Relaxed structures: Imma Zn2SnO4(010) [spinel (110)] on P-4m2 AlInAs2(112) [zincblende (110)]

1 cell of Zn2SnO4(010) on 1 of AlInAs2(112), with [100] along [1-10]; the film is strained by −2.2% and −4.0% in the plane and +2.7% along its normal. The learned potential PET-MAD placed the film on the substrate, for up to three pairs of terminations. DFT then relaxed up to 6 Å on each side of the interface, with the rest of the substrate held and the rest of the film rigid, and the same atoms of each slab alone.

The strained slab of Imma Zn2SnO4(010) [spinel (110)] alone (64 O, 16 Sn and 32 Zn atoms), relaxed in r2SCAN+rVV10:
112
Lattice="5.8546 0 0 0 8.3105 0 0 0 38.4" pbc="T T F"
O 4.133 0.348 7.203
O 1.207 3.93 7.166
O 4.134 4.167 7.167
O 1.206 7.749 7.202
Sn 4.133 2.281 7.391
Sn 1.205 5.816 7.391
Zn 2.669 8.203 8.632
Zn 5.597 8.204 8.633
O 2.758 1.998 8.907
O 5.506 1.998 8.908
O 2.579 6.099 8.908
O 5.685 6.1 8.908
Zn 1.205 3.168 8.975
Zn 4.132 4.929 8.975
O 1.205 8.193 10.25
O 4.132 8.214 10.25
Sn 4.132 1.885 10.49
Sn 1.204 6.211 10.489
O 4.132 3.91 10.617
O 1.204 4.186 10.617
Zn 1.204 0.757 12.032
Zn 4.131 7.34 12.031
O 2.774 1.937 12.066
O 5.488 1.937 12.066
Zn 2.668 4.048 12.059
Zn 5.595 4.048 12.059
O 2.561 6.159 12.066
O 5.702 6.159 12.066
O 4.131 3.98 13.54
O 1.204 4.116 13.542
Sn 4.13 1.97 13.656
Sn 1.204 6.126 13.655
O 1.204 8.135 13.77
O 4.131 8.271 13.77
O 2.775 1.973 15.257
O 5.487 1.975 15.256
Zn 1.204 3.172 15.257
Zn 4.131 4.925 15.256
O 2.558 6.121 15.258
O 5.704 6.123 15.257
Zn 2.667 8.202 15.257
Zn 5.595 8.204 15.256
O 1.204 8.135 16.743
O 4.131 8.271 16.744
Sn 4.131 1.97 16.858
Sn 1.203 6.126 16.858
O 4.131 3.98 16.972
O 1.203 4.116 16.972
Zn 1.204 0.77 18.459
O 2.776 1.968 18.46
O 5.485 1.966 18.46
Zn 2.667 4.049 18.459
Zn 5.595 4.047 18.46
O 2.559 6.13 18.459
O 5.702 6.128 18.459
Zn 4.132 7.327 18.46
O 4.131 3.98 19.945
O 1.204 4.116 19.947
Sn 4.13 1.97 20.061
Sn 1.204 6.126 20.061
O 1.204 8.135 20.175
O 4.131 8.271 20.175
O 2.775 1.973 21.662
O 5.487 1.975 21.662
Zn 1.204 3.172 21.663
Zn 4.131 4.925 21.662
O 2.558 6.121 21.663
O 5.704 6.123 21.663
Zn 2.667 8.202 21.663
Zn 5.595 8.204 21.661
O 1.204 8.135 23.148
O 4.131 8.271 23.15
Sn 4.131 1.97 23.264
Sn 1.203 6.126 23.264
O 4.131 3.98 23.378
O 1.203 4.116 23.378
Zn 1.204 0.77 24.864
O 2.776 1.968 24.865
O 5.485 1.966 24.866
Zn 2.667 4.049 24.864
Zn 5.595 4.047 24.866
O 2.559 6.13 24.865
O 5.702 6.128 24.865
Zn 4.132 7.327 24.865
O 4.131 3.98 26.351
O 1.204 4.116 26.353
Sn 4.13 1.97 26.467
Sn 1.204 6.126 26.466
O 1.202 8.139 26.557
O 4.128 8.268 26.557
Zn 1.204 3.116 28.002
Zn 4.13 4.98 28.002
Zn 2.667 8.204 28.021
Zn 5.594 8.203 28.019
O 2.786 1.946 28.071
O 5.476 1.945 28.07
O 2.548 6.151 28.071
O 5.713 6.151 28.071
O 1.202 8.138 29.531
O 4.131 8.267 29.532
Sn 4.133 1.958 29.741
O 4.132 3.988 29.664
O 1.204 4.108 29.663
Sn 1.203 6.137 29.741
Zn 1.206 1.207 30.802
Zn 4.13 6.888 30.805
Zn 2.667 4.049 31.053
Zn 5.594 4.048 31.056
O 2.75 2.153 31.233
O 5.513 2.151 31.236
O 2.583 5.945 31.237
O 5.675 5.943 31.234

The interface (11 Al, 22 As, 11 In, 64 O, 16 Sn and 32 Zn atoms), relaxed in r2SCAN+rVV10:
156
Lattice="5.8546 0 0 0 8.3105 0 0 0 60.48" pbc="T T F"
As 4.309 1.824 6.674
As 4.106 6.201 6.848
In 5.434 4.046 7.436
Al 5.421 8.14 7.481
In 2.947 1.926 8.952
Al 2.928 6.101 9.005
As 1.459 8.08 8.999
As 1.482 4.103 9.192
As 4.375 6.022 11.039
As 4.35 2.053 11.208
Al 5.842 4.028 11.17
In 5.83 8.201 11.175
As 1.464 3.958 13.134
Al 2.927 1.97 13.223
In 2.927 6.125 13.223
As 1.464 8.292 13.312
As 4.391 1.895 15.212
In 0 4.063 15.301
Al 0 8.218 15.301
As 4.391 6.23 15.39
As 1.464 8.144 17.289
In 2.927 2.001 17.378
Al 2.927 6.156 17.378
As 1.464 4.168 17.467
As 4.391 6.081 19.367
As 4.391 2.106 19.545
Al 0 4.093 19.456
In 0 8.249 19.456
As 1.464 4.019 21.444
Al 2.927 2.031 21.533
In 2.927 6.187 21.533
As 1.464 0.043 21.623
As 4.4 1.975 23.499
Al 5.828 8.27 23.589
In 0.054 4.111 23.667
As 4.411 6.254 23.68
As 1.554 8.196 25.488
In 2.866 2.131 25.604
Al 2.933 6.19 25.647
As 1.409 4.265 25.938
In 5.826 8.124 27.494
As 4.475 2.036 27.644
As 4.178 6.143 27.713
Al 5.544 4.184 27.84
O 0.1 4.077 29.606
Zn 3.086 2.005 29.737
O 0.143 8.275 29.731
O 3.13 3.992 29.829
O 2.893 0.082 29.854
Zn 0.014 1.962 29.868
Zn 4.329 7.188 29.93
Zn 1.657 5.02 30.199
O 1.51 2.018 31.187
O 4.505 2.121 31.287
Sn 4.478 4.125 31.296
Sn 1.536 8.289 31.276
O 4.499 6.111 31.503
O 1.547 6.287 31.543
Zn 1.559 2.941 32.931
O 3.133 4.125 32.94
O 5.835 4.126 32.908
O 0.207 8.295 32.922
O 2.888 8.298 32.938
Zn 4.472 1.131 32.972
Zn 0.085 6.216 32.988
Zn 3.027 6.222 32.989
O 4.484 6.131 34.436
O 1.553 6.291 34.439
Sn 4.482 4.119 34.526
Sn 1.552 8.303 34.527
O 1.553 1.998 34.645
O 4.484 2.117 34.66
Zn 0.091 2.059 36.13
Zn 3.018 2.057 36.132
O 3.126 4.138 36.131
O 5.837 4.14 36.131
Zn 1.555 5.337 36.132
Zn 4.482 7.091 36.13
O 0.2 8.288 36.132
O 2.909 8.287 36.132
O 1.554 1.99 37.617
O 4.482 2.126 37.619
Sn 4.482 4.136 37.732
Sn 1.554 8.291 37.733
O 4.482 6.145 37.847
O 1.554 6.282 37.847
Zn 4.482 1.182 39.334
Zn 1.555 2.935 39.333
O 3.127 4.133 39.334
O 5.836 4.131 39.335
Zn 0.091 6.213 39.335
Zn 3.018 6.214 39.333
O 0.199 8.294 39.334
O 2.91 8.295 39.334
O 4.482 6.145 40.82
O 1.555 6.282 40.822
Sn 4.481 4.136 40.936
Sn 1.555 8.291 40.935
O 1.555 1.99 41.05
O 4.481 2.126 41.05
Zn 0.091 2.059 42.536
Zn 3.018 2.057 42.537
O 3.126 4.138 42.537
O 5.837 4.14 42.536
Zn 1.555 5.337 42.537
Zn 4.482 7.091 42.536
O 0.2 8.288 42.537
O 2.909 8.287 42.538
O 1.554 1.99 44.023
O 4.482 2.126 44.024
Sn 4.482 4.136 44.138
Sn 1.554 8.291 44.138
O 4.482 6.145 44.252
O 1.554 6.282 44.252
Zn 4.482 1.182 45.74
Zn 1.555 2.935 45.739
O 3.127 4.133 45.74
O 5.836 4.131 45.74
Zn 0.091 6.213 45.74
Zn 3.018 6.214 45.739
O 0.199 8.294 45.739
O 2.91 8.295 45.739
O 4.482 6.145 47.225
O 1.555 6.282 47.227
Sn 4.481 4.136 47.341
Sn 1.555 8.291 47.341
O 1.555 1.99 47.455
O 4.481 2.126 47.455
Zn 0.093 2.06 48.938
Zn 3.021 2.057 48.939
O 3.125 4.168 48.929
O 5.84 4.169 48.927
O 0.197 8.26 48.929
O 2.912 8.259 48.929
Zn 1.555 5.354 48.968
Zn 4.482 7.073 48.967
O 1.555 1.925 50.379
O 4.483 2.191 50.382
Sn 4.483 4.217 50.51
Sn 1.555 8.21 50.51
O 1.553 6.226 50.74
O 4.481 6.202 50.74
Zn 4.484 1.179 52.034
Zn 1.555 2.935 52.031
O 0.175 0.001 52.087
O 2.937 0.002 52.085
O 0.008 4.113 52.087
O 3.103 4.112 52.087
Zn 0.096 6.211 52.36
Zn 3.024 6.215 52.358
Sn 1.558 0.286 53.604
Sn 4.482 3.831 53.605
O 4.488 1.945 53.832
O 1.562 2.174 53.83
O 4.484 5.767 53.781
O 1.56 6.66 53.777

The strained slab of Imma Zn2SnO4(010) [spinel (110)] alone (64 O, 16 Sn and 32 Zn atoms), relaxed in r2SCAN+rVV10:
112
Lattice="5.8546 0 0 0 8.3105 0 0 0 38.4" pbc="T T F"
O 0.176 0.173 7.166
O 2.937 0.173 7.166
O 0.01 3.96 7.167
O 3.103 3.96 7.167
Zn 0.093 2.066 7.354
Zn 3.021 2.066 7.354
Zn 1.557 4.905 7.595
Zn 4.484 7.538 7.595
O 1.556 2.004 8.745
O 4.484 2.129 8.745
Sn 4.484 4.157 8.655
Sn 1.557 8.287 8.654
O 4.484 6.153 8.862
O 1.556 6.29 8.862
O 3.139 4.169 10.324
O 5.828 4.168 10.324
O 0.213 8.275 10.324
O 2.9 8.275 10.324
Zn 4.484 1.131 10.408
Zn 1.556 3.002 10.408
Zn 0.093 6.222 10.377
Zn 3.02 6.222 10.377
O 4.483 6.152 11.834
O 1.556 6.291 11.834
Sn 4.484 4.141 11.925
Sn 1.557 8.302 11.925
O 1.557 1.996 12.066
O 4.484 2.137 12.066
Zn 0.093 2.067 13.533
Zn 3.02 2.066 13.535
O 3.128 4.147 13.534
O 5.84 4.148 13.534
Zn 1.557 5.346 13.534
Zn 4.484 7.099 13.533
O 0.202 8.297 13.534
O 2.911 8.295 13.535
O 1.557 1.998 15.02
O 4.484 2.135 15.022
Sn 4.484 4.144 15.135
Sn 1.556 8.299 15.136
O 4.484 6.154 15.25
O 1.556 6.29 15.25
Zn 4.484 1.19 16.737
Zn 1.557 2.944 16.736
O 3.129 4.141 16.737
O 5.838 4.14 16.738
Zn 0.093 6.221 16.738
Zn 3.02 6.222 16.736
O 0.201 8.302 16.737
O 2.912 8.304 16.736
O 4.484 6.154 18.223
O 1.557 6.29 18.224
Sn 4.483 4.144 18.338
Sn 1.557 8.299 18.338
O 1.557 1.998 18.452
O 4.484 2.135 18.452
Zn 0.093 2.067 19.939
Zn 3.02 2.066 19.94
O 3.128 4.147 19.94
O 5.84 4.148 19.939
Zn 1.557 5.346 19.94
Zn 4.484 7.099 19.939
O 0.202 8.297 19.94
O 2.911 8.295 19.94
O 1.557 1.998 21.426
O 4.484 2.135 21.427
Sn 4.484 4.144 21.541
Sn 1.556 8.299 21.541
O 4.484 6.154 21.655
O 1.556 6.29 21.655
Zn 4.484 1.19 23.143
Zn 1.557 2.944 23.142
O 3.129 4.141 23.143
O 5.838 4.14 23.143
Zn 0.093 6.221 23.143
Zn 3.02 6.222 23.141
O 0.201 8.302 23.142
O 2.912 8.304 23.142
O 4.484 6.154 24.628
O 1.557 6.29 24.63
Sn 4.483 4.144 24.744
Sn 1.557 8.299 24.744
O 1.557 1.998 24.858
O 4.484 2.135 24.858
Zn 0.095 2.068 26.34
Zn 3.023 2.066 26.342
O 3.127 4.176 26.332
O 5.842 4.177 26.33
O 0.199 8.268 26.332
O 2.914 8.267 26.332
Zn 1.558 5.362 26.371
Zn 4.484 7.081 26.37
O 1.557 1.933 27.782
O 4.485 2.199 27.785
Sn 4.486 4.225 27.912
Sn 1.557 8.218 27.913
O 1.556 6.234 28.143
O 4.484 6.21 28.143
Zn 4.486 1.188 29.437
Zn 1.557 2.943 29.434
O 0.177 0.009 29.49
O 2.939 0.01 29.488
O 0.01 4.121 29.49
O 3.105 4.12 29.49
Zn 0.098 6.219 29.763
Zn 3.026 6.223 29.761
Sn 1.56 0.295 31.007
Sn 4.484 3.839 31.008
O 4.49 1.953 31.235
O 1.564 2.182 31.233
O 4.486 5.775 31.184
O 1.562 6.668 31.18
